Relaxed structures from a DFT study of the Ga vacancy at the As core of the 30° Shockley partial in GaAs (F-43m)

They can include metastable forms and reference structures, such as a clean host or a free molecule. Learned potentials proposed many of the starting structures, and made any amorphous part.

The defect in the dipole's cell (As288Ga287, charge +3), relaxed in r2SCAN:
575
Lattice="21.4436 -19.6645 0.9696 20.3312 19.6645 -0.8532 0 0 16.0337" pbc="T T T"
As 12.495 9.4 -0.366
Ga 28.727 10.228 -0.284
As 17.194 6.136 -0.192
As 24.154 6.125 -0.155
Ga 19.516 6.944 -0.156
Ga 26.461 6.938 -0.206
As 19.49 9.399 -0.17
As 26.429 9.393 -0.211
Ga 14.828 10.21 -0.239
Ga 21.807 10.209 -0.163
As 14.855 12.673 -0.21
Ga 24.122 13.483 -0.157
Ga 24.223 3.67 -0.099
As 21.811 12.668 -0.127
Ga 17.184 13.485 -0.139
As 24.155 15.943 -0.071
As 17.253 15.944 -0.049
Ga 19.582 16.777 -0.024
As 12.885 -0.412 0.068
Ga 15.178 0.432 0.091
Ga 26.866 -2.862 0.235
Ga 12.983 -2.879 0.3
As 10.72 -3.808 0.436
As 31.644 -3.591 0.394
Ga 10.724 -6.26 0.486
Ga 31.625 -6.074 0.492
As 8.394 -6.994 0.597
Ga 6.124 -2.902 0.695
As 6.312 -0.433 0.848
Ga 33.996 -2.814 0.858
Ga 4.006 0.43 0.985
As 41.227 -0.423 1.102
Ga 38.935 0.414 1.165
As 4.229 2.884 1.2
Ga 6.576 3.702 1.234
As 34.164 -0.372 1.288
As 6.639 6.151 1.364
Ga 34.49 3.747 1.504
As 34.529 6.189 1.541
Ga 8.987 6.921 1.539
As 11.415 2.71 1.635
Ga 11.329 10.247 1.611
As 32.193 2.99 1.679
As 13.665 6.087 1.712
Ga 29.911 6.995 1.674
As 29.893 9.436 1.696
Ga 13.76 3.618 1.79
As 27.624 6.134 1.791
Ga 16.002 6.922 1.798
Ga 22.994 6.936 1.849
As 15.991 9.385 1.777
As 22.962 9.392 1.838
Ga 18.318 10.203 1.831
Ga 25.273 10.196 1.803
As 25.255 12.654 1.838
As 11.342 0.194 1.911
As 18.437 2.86 1.902
As 25.386 2.854 1.909
Ga 20.751 3.673 1.916
Ga 27.685 3.677 1.851
As 20.681 6.126 1.856
As 18.336 12.665 1.868
Ga 20.656 13.484 1.886
As 23.221 -0.419 2.043
As 30.046 -0.415 1.953
Ga 25.525 0.4 2.007
As 20.71 15.944 1.974
Ga 23.023 16.778 1.956
As 16.289 -0.418 2.103
Ga 18.587 0.411 2.059
As 18.731 -16.787 2.209
Ga 21.042 -15.953 2.172
As 21.048 -3.684 2.183
Ga 16.42 -2.872 2.207
Ga 23.362 -2.871 2.188
As 21.108 -13.499 2.252
Ga 16.5 -12.667 2.312
Ga 23.428 -12.679 2.258
As 16.506 -10.217 2.335
As 23.453 -10.225 2.287
Ga 18.816 -9.404 2.289
Ga 25.778 -9.413 2.329
As 18.795 -6.951 2.269
As 25.771 -6.957 2.303
Ga 14.166 -6.163 2.347
Ga 21.108 -6.138 2.254
As 14.124 -3.707 2.289
As 28.055 -3.684 2.282
Ga 30.375 -2.828 2.32
Ga 28.098 -6.14 2.375
Ga 32.169 0.65 2.385
As 30.453 -10.268 2.477
Ga 11.877 -9.442 2.465
As 11.867 -6.992 2.493
As 32.794 -6.94 2.532
Ga 9.561 -3.381 2.495
Ga 7.231 -6.228 2.624
As 7.208 -3.745 2.693
Ga 35.133 -6.155 2.751
As 35.19 -3.695 2.842
Ga 37.542 -2.893 2.93
Ga 7.098 0.541 2.933
As 2.855 -0.421 2.97
Ga 0.56 0.425 3.027
As 37.791 -0.438 3.149
Ga 35.504 0.364 3.256
As 7.779 2.849 3.261
As 35.617 2.853 3.463
Ga 10.206 3.535 3.604
As 10.164 6.03 3.568
Ga 33.381 6.989 3.563
As 12.49 9.39 3.641
Ga 31.088 3.845 3.691
As 31.053 6.259 3.683
Ga 12.49 6.913 3.69
Ga 28.738 10.213 3.723
As 14.936 2.848 3.844
As 28.845 2.856 3.844
As 17.187 6.124 3.819
Ga 26.467 6.943 3.8
As 19.485 9.392 3.837
As 26.432 9.397 3.798
Ga 14.822 10.21 3.769
Ga 21.803 10.204 3.846
As 14.844 12.676 3.8
As 21.921 2.854 3.93
Ga 17.263 3.673 3.889
Ga 24.225 3.669 3.908
As 24.16 6.124 3.851
Ga 19.51 6.937 3.852
As 21.808 12.663 3.882
Ga 17.174 13.483 3.873
Ga 24.119 13.474 3.864
As 24.151 15.936 3.938
Ga 22.067 0.402 4.038
Ga 28.918 0.375 3.978
As 17.232 15.944 3.97
Ga 19.558 16.776 3.989
As 12.719 -0.414 4.081
As 19.77 -0.416 4.055
As 26.632 -0.425 4.054
Ga 15.063 0.409 4.057
As 22.185 -16.779 4.172
Ga 17.576 -15.961 4.227
Ga 24.512 -15.947 4.18
As 17.584 -3.69 4.209
As 24.535 -3.691 4.215
Ga 19.887 -2.869 4.178
As 17.642 -13.503 4.302
As 24.584 -13.495 4.266
Ga 19.951 -12.68 4.263
Ga 26.914 -12.68 4.326
As 19.969 -10.224 4.291
As 26.952 -10.222 4.347
Ga 22.286 -9.409 4.287
As 15.336 -6.964 4.336
As 22.271 -6.954 4.267
Ga 17.641 -6.143 4.275
Ga 24.592 -6.145 4.292
Ga 12.971 -2.865 4.271
Ga 26.855 -2.871 4.251
As 13.052 -10.239 4.439
Ga 15.354 -9.414 4.351
As 29.301 -6.94 4.404
As 31.66 -3.589 4.398
Ga 29.289 -9.413 4.453
Ga 10.691 -6.195 4.51
Ga 31.63 -6.073 4.497
As 8.387 -6.998 4.615
As 10.681 -3.69 4.574
Ga 6.127 -2.927 4.769
Ga 34.037 -2.851 4.851
Ga 32.252 0.645 4.869
As 6.306 -0.46 4.957
Ga 3.991 0.433 4.993
As 41.161 -0.422 5.125
Ga 38.868 0.416 5.203
As 4.231 2.882 5.212
As 34.378 -0.437 5.283
Ga 6.579 3.694 5.283
As 6.641 6.146 5.363
Ga 34.51 3.752 5.481
As 34.537 6.191 5.549
Ga 8.992 6.91 5.543
As 32.228 2.97 5.643
Ga 11.328 10.247 5.617
As 11.391 2.777 5.708
As 13.676 6.111 5.727
Ga 29.906 6.999 5.714
As 29.893 9.437 5.719
Ga 13.732 3.651 5.809
Ga 27.676 3.68 5.83
As 27.619 6.135 5.8
Ga 16.009 6.934 5.807
As 15.995 9.393 5.784
As 22.957 9.385 5.846
Ga 18.32 10.204 5.838
Ga 25.267 10.189 5.814
As 18.442 2.857 5.91
As 25.38 2.853 5.919
Ga 20.754 3.67 5.923
As 20.681 6.123 5.862
Ga 22.993 6.931 5.854
As 25.252 12.641 5.853
As 18.337 12.663 5.873
Ga 20.654 13.482 5.894
As 16.297 -0.422 6.04
As 30.242 -0.358 5.95
Ga 18.594 0.408 6.028
Ga 25.49 0.398 6.045
As 20.704 15.941 5.976
Ga 23.014 16.776 5.966
As 23.198 -0.423 6.069
As 18.715 -16.785 6.222
Ga 21.028 -15.949 6.184
As 21.045 -3.685 6.198
Ga 16.422 -2.872 6.202
Ga 23.358 -2.874 6.2
Ga 11.614 0.368 6.202
As 21.102 -13.496 6.263
Ga 16.506 -12.666 6.319
Ga 23.422 -12.672 6.269
As 16.508 -10.216 6.348
As 23.452 -10.218 6.296
Ga 18.817 -9.404 6.301
Ga 25.779 -9.405 6.339
As 18.794 -6.951 6.285
As 25.778 -6.947 6.311
Ga 14.172 -6.159 6.337
Ga 21.107 -6.139 6.266
As 14.126 -3.702 6.268
As 28.078 -3.663 6.286
Ga 30.404 -2.791 6.318
Ga 11.883 -9.461 6.449
Ga 28.108 -6.126 6.38
As 30.454 -10.276 6.476
As 11.883 -7.02 6.461
As 32.789 -6.941 6.54
Ga 7.223 -6.229 6.645
As 7.212 -3.786 6.739
Ga 9.496 -3.006 6.659
Ga 35.127 -6.155 6.77
As 35.174 -3.693 6.877
Ga 37.52 -2.88 6.951
As 2.827 -0.421 6.964
Ga 0.548 0.429 7.012
Ga 7.34 0.464 7.015
As 9.503 -0.608 7.244
As 37.706 -0.418 7.203
Ga 35.407 0.44 7.342
As 7.754 2.873 7.297
As 35.597 2.9 7.485
Ga 10.152 3.611 7.624
As 10.156 6.084 7.594
Ga 33.376 6.987 7.573
As 12.494 9.407 7.649
Ga 31.089 3.725 7.679
As 31.073 6.177 7.683
Ga 12.49 6.936 7.701
Ga 28.724 10.217 7.735
As 14.953 2.853 7.842
As 28.817 2.88 7.843
As 17.196 6.135 7.826
Ga 26.459 6.932 7.812
As 19.487 9.396 7.847
As 26.427 9.385 7.808
Ga 14.828 10.213 7.777
As 14.853 12.675 7.806
Ga 29.002 0.435 7.915
As 21.917 2.852 7.941
Ga 17.267 3.684 7.892
Ga 24.223 3.668 7.918
As 24.152 6.121 7.862
Ga 19.517 6.941 7.86
Ga 21.803 10.205 7.855
As 21.802 12.662 7.892
Ga 17.181 13.485 7.879
Ga 24.111 13.474 7.87
As 24.13 15.931 7.949
As 26.7 -0.413 8.034
Ga 15.215 0.415 8.049
As 17.245 15.944 7.969
Ga 19.57 16.778 7.997
As 12.968 -0.462 8.09
As 19.73 -0.414 8.067
Ga 22.033 0.399 8.055
As 22.182 -16.778 8.176
Ga 17.573 -15.955 8.244
Ga 24.508 -15.942 8.191
As 17.569 -3.685 8.219
As 24.543 -3.683 8.223
Ga 19.874 -2.867 8.188
As 17.639 -13.497 8.315
As 24.584 -13.491 8.27
Ga 19.95 -12.677 8.276
Ga 26.918 -12.687 8.336
As 19.971 -10.221 8.303
Ga 22.288 -9.405 8.298
As 15.32 -6.957 8.346
As 22.275 -6.95 8.277
Ga 17.628 -6.14 8.286
Ga 24.597 -6.139 8.299
Ga 12.991 -2.919 8.288
Ga 26.866 -2.863 8.252
As 26.952 -10.226 8.353
Ga 15.343 -9.412 8.359
As 29.298 -6.942 8.41
As 31.644 -3.591 8.409
As 13.036 -10.229 8.455
Ga 29.288 -9.417 8.456
Ga 10.729 -6.308 8.496
Ga 31.625 -6.074 8.507
As 10.761 -3.898 8.496
As 8.393 -7.012 8.62
Ga 6.089 -2.898 8.758
Ga 33.997 -2.813 8.874
As 6.129 -0.426 8.915
Ga 3.894 0.455 9.01
As 41.203 -0.422 9.131
Ga 38.917 0.415 9.187
As 4.215 2.895 9.224
As 34.168 -0.371 9.307
Ga 6.575 3.701 9.294
As 6.636 6.154 9.384
Ga 34.49 3.749 9.525
As 34.529 6.191 9.565
Ga 8.981 6.941 9.56
Ga 11.33 10.255 9.627
As 11.432 2.817 9.676
As 32.193 2.99 9.697
As 13.692 6.136 9.728
Ga 29.91 6.994 9.693
As 29.894 9.433 9.715
As 9.584 -0.617 9.776
Ga 13.749 3.682 9.801
As 27.623 6.132 9.809
Ga 16.02 6.949 9.815
As 16.002 9.406 9.795
Ga 18.325 10.214 9.848
Ga 25.271 10.2 9.82
As 18.439 2.86 9.919
As 25.385 2.853 9.927
Ga 20.751 3.673 9.932
Ga 27.684 3.675 9.869
As 20.682 6.127 9.872
Ga 22.994 6.936 9.866
As 22.962 9.391 9.855
As 18.339 12.673 9.886
As 25.264 12.653 9.852
Ga 20.657 13.487 9.906
As 30.047 -0.414 9.971
Ga 11.775 0.402 10.026
Ga 25.519 0.399 10.027
As 20.705 15.946 9.993
Ga 23.016 16.779 9.978
As 16.294 -0.413 10.103
As 23.214 -0.419 10.065
Ga 18.588 0.41 10.069
As 18.723 -16.786 10.228
Ga 21.032 -15.949 10.192
As 21.043 -3.681 10.204
Ga 16.417 -2.867 10.221
Ga 23.359 -2.871 10.207
As 21.105 -13.496 10.271
Ga 16.499 -12.664 10.333
Ga 23.424 -12.675 10.28
As 23.452 -10.221 10.305
Ga 18.814 -9.402 10.309
Ga 25.777 -9.41 10.346
As 25.771 -6.955 10.32
As 18.791 -6.947 10.292
Ga 21.105 -6.136 10.273
As 14.126 -3.706 10.305
As 28.056 -3.684 10.298
Ga 30.375 -2.828 10.337
As 16.503 -10.211 10.357
Ga 14.162 -6.159 10.36
Ga 28.099 -6.142 10.39
Ga 9.563 -3.006 10.425
Ga 32.172 0.65 10.403
As 30.451 -10.253 10.491
Ga 11.879 -9.445 10.486
As 11.87 -7.004 10.513
As 32.794 -6.934 10.548
Ga 7.234 -6.198 10.636
As 7.256 -3.754 10.694
Ga 35.134 -6.152 10.769
Ga 7.497 0.416 10.789
As 35.19 -3.692 10.861
Ga 37.542 -2.891 10.951
As 2.816 -0.421 11.006
Ga 0.538 0.428 11.059
As 37.791 -0.437 11.178
Ga 35.505 0.364 11.28
As 7.801 2.834 11.271
As 35.617 2.854 11.484
Ga 10.174 3.611 11.597
As 10.165 6.087 11.59
Ga 33.379 6.997 11.587
Ga 31.088 3.846 11.709
As 31.053 6.261 11.702
Ga 12.495 6.94 11.704
As 12.497 9.411 11.658
Ga 28.737 10.226 11.738
As 14.938 2.863 11.845
As 17.195 6.134 11.834
Ga 26.466 6.947 11.818
As 26.434 9.4 11.814
Ga 14.828 10.223 11.786
As 14.848 12.687 11.818
As 21.918 2.855 11.947
As 28.845 2.857 11.861
Ga 17.261 3.68 11.901
Ga 24.223 3.669 11.925
As 24.16 6.125 11.869
Ga 19.516 6.943 11.869
As 19.492 9.399 11.854
Ga 21.808 10.212 11.862
As 21.818 12.671 11.897
Ga 17.179 13.49 11.892
Ga 24.131 13.489 11.871
As 24.181 15.948 11.943
Ga 28.918 0.375 11.995
As 17.238 15.949 11.991
Ga 19.564 16.778 12.012
As 12.792 -0.43 12.116
As 19.75 -0.412 12.082
As 26.63 -0.426 12.071
Ga 15.09 0.42 12.071
Ga 22.053 0.402 12.061
As 22.179 -16.777 12.189
Ga 17.575 -15.96 12.247
Ga 24.505 -15.942 12.201
As 17.572 -3.681 12.232
As 24.534 -3.69 12.233
Ga 19.878 -2.865 12.199
As 17.642 -13.502 12.321
As 24.584 -13.49 12.285
Ga 19.951 -12.679 12.283
Ga 26.915 -12.674 12.345
As 19.969 -10.222 12.31
Ga 22.286 -9.407 12.307
As 22.27 -6.952 12.286
Ga 17.631 -6.136 12.297
Ga 24.592 -6.145 12.309
Ga 12.941 -2.878 12.284
Ga 26.855 -2.871 12.268
As 26.952 -10.217 12.364
Ga 15.349 -9.402 12.373
As 15.324 -6.949 12.362
As 29.302 -6.936 12.422
As 31.661 -3.588 12.416
As 13.048 -10.228 12.467
Ga 29.288 -9.408 12.472
Ga 10.678 -6.137 12.497
Ga 31.631 -6.071 12.516
As 10.647 -3.669 12.502
As 8.391 -6.989 12.621
Ga 6.162 -2.887 12.735
As 6.395 -0.428 12.843
Ga 34.037 -2.851 12.87
Ga 32.252 0.646 12.887
Ga 4.088 0.426 12.955
As 41.171 -0.421 13.165
Ga 38.876 0.416 13.234
As 4.245 2.88 13.214
As 34.377 -0.437 13.304
Ga 6.592 3.687 13.262
As 6.647 6.144 13.374
Ga 34.51 3.753 13.501
As 34.537 6.193 13.568
Ga 8.989 6.926 13.562
Ga 11.33 10.252 13.637
As 11.402 2.816 13.672
As 32.229 2.971 13.661
As 13.686 6.128 13.737
Ga 29.906 7.007 13.731
As 29.891 9.447 13.735
Ga 13.728 3.67 13.804
Ga 27.676 3.682 13.847
As 27.62 6.139 13.816
Ga 16.015 6.945 13.82
As 16.001 9.403 13.8
Ga 25.274 10.204 13.828
As 18.438 2.86 13.924
As 25.379 2.854 13.935
Ga 20.752 3.672 13.94
As 20.682 6.126 13.88
Ga 22.995 6.937 13.872
As 22.964 9.393 13.863
Ga 18.327 10.212 13.854
As 18.346 12.671 13.89
As 25.269 12.66 13.863
Ga 20.666 13.49 13.908
As 30.242 -0.358 13.966
As 20.728 15.95 13.992
Ga 23.046 16.783 13.967
As 16.26 -0.411 14.093
As 23.194 -0.422 14.087
Ga 11.544 0.389 14.062
Ga 18.57 0.409 14.065
Ga 25.488 0.399 14.062
As 18.717 -16.785 14.241
Ga 21.031 -15.951 14.203
As 21.042 -3.683 14.216
Ga 16.404 -2.863 14.224
Ga 23.356 -2.873 14.218
As 21.104 -13.497 14.281
Ga 16.506 -12.663 14.337
Ga 23.424 -12.673 14.289
As 23.454 -10.218 14.314
Ga 18.816 -9.402 14.319
As 18.791 -6.948 14.301
As 25.779 -6.946 14.328
Ga 21.105 -6.138 14.283
As 14.101 -3.678 14.299
As 28.079 -3.663 14.304
Ga 30.404 -2.791 14.336
As 16.507 -10.213 14.366
Ga 25.78 -9.404 14.358
Ga 14.156 -6.138 14.367
Ga 28.109 -6.125 14.399
As 30.454 -10.263 14.502
Ga 11.873 -9.426 14.472
As 11.858 -6.974 14.467
As 32.791 -6.937 14.56
Ga 7.24 -6.19 14.645
Ga 9.518 -2.849 14.56
As 7.258 -3.744 14.715
Ga 35.129 -6.152 14.79
As 35.176 -3.691 14.896
Ga 7.52 0.431 14.887
Ga 37.523 -2.88 14.97
As 2.919 -0.416 14.958
Ga 0.614 0.423 15.032
As 9.661 -0.537 15.221
As 37.707 -0.419 15.226
As 7.753 2.859 15.283
Ga 35.408 0.44 15.362
As 35.599 2.899 15.501
Ga 10.127 3.585 15.582
As 10.163 6.067 15.61
Ga 33.373 6.995 15.588
Ga 31.089 3.727 15.696
As 31.072 6.18 15.699
Ga 12.491 6.927 15.714
As 14.952 2.859 15.844
Ga 29.003 0.436 15.931
As 28.817 2.881 15.859
Ga 17.269 3.686 15.908
As 26.702 -0.412 16.048
As 21.916 2.853 15.957
As 19.726 -0.414 16.089
Ga 22.031 0.4 16.074
As 22.197 -16.781 16.19
Ga 24.523 -15.952 16.192
As 17.564 -3.683 16.234
As 24.545 -3.684 16.239
Ga 19.872 -2.867 16.206
Ga 17.576 -15.956 16.261
As 17.641 -13.499 16.331
As 24.591 -13.499 16.286
Ga 19.952 -12.678 16.292
Ga 26.923 -12.69 16.342
As 19.973 -10.222 16.318
Ga 22.289 -9.406 16.315
As 22.276 -6.951 16.292
Ga 17.626 -6.138 16.303
Ga 24.598 -6.139 16.316
As 26.954 -10.229 16.371
Ga 15.341 -9.409 16.376
As 15.316 -6.954 16.362
As 29.298 -6.942 16.432
As 13.032 -10.218 16.467
Ga 29.288 -9.415 16.479
